Relaxed crystal structures

Mn2ZnAl2Si2 (I4/mmm), relaxed in r2SCAN:
{"group": "I4/mmm", "cell": {"a": 2.991, "c": 19.171}, "sites": [["Zn", "2a", 0, 0, 0], ["Al", "4e", 0, 0, 0.4171], ["Mn", "4e", 0, 0, 0.1573], ["Si", "4e", 0, 0, 0.2856]]}

Mn2CuAlSi3 (I4mm), relaxed in r2SCAN:
{"group": "I4mm", "cell": {"a": 2.952, "c": 18.544}, "sites": [["Cu", "2a", 0, 0, 0], ["Al", "2a", 0, 0, 0.5782], ["Mn", "2a", 0, 0, 0.1595], ["Si", "2a", 0, 0, 0.7155], ["Si", "2a", 0, 0, 0.2905], ["Mn", "2a", 0, 0, 0.8533], ["Si", "2a", 0, 0, 0.4265]]}

TaMn (R-3m), relaxed in r2SCAN:
{"group": "R-3m", "cell": {"a": 4.957, "c": 42.72}, "sites": [["Mn", "3a", 0, 0, 0], ["Mn", "18h", 0.831, 0.169, 0.0479], ["Mn", "9d", 0.5, 0, 0.5], ["Ta", "6c", 0, 0, 0.107], ["Ta", "6c", 0, 0, 0.2261], ["Ta", "6c", 0, 0, 0.3442], ["Ta", "6c", 0, 0, 0.4091], ["Ta", "6c", 0, 0, 0.4693]]}
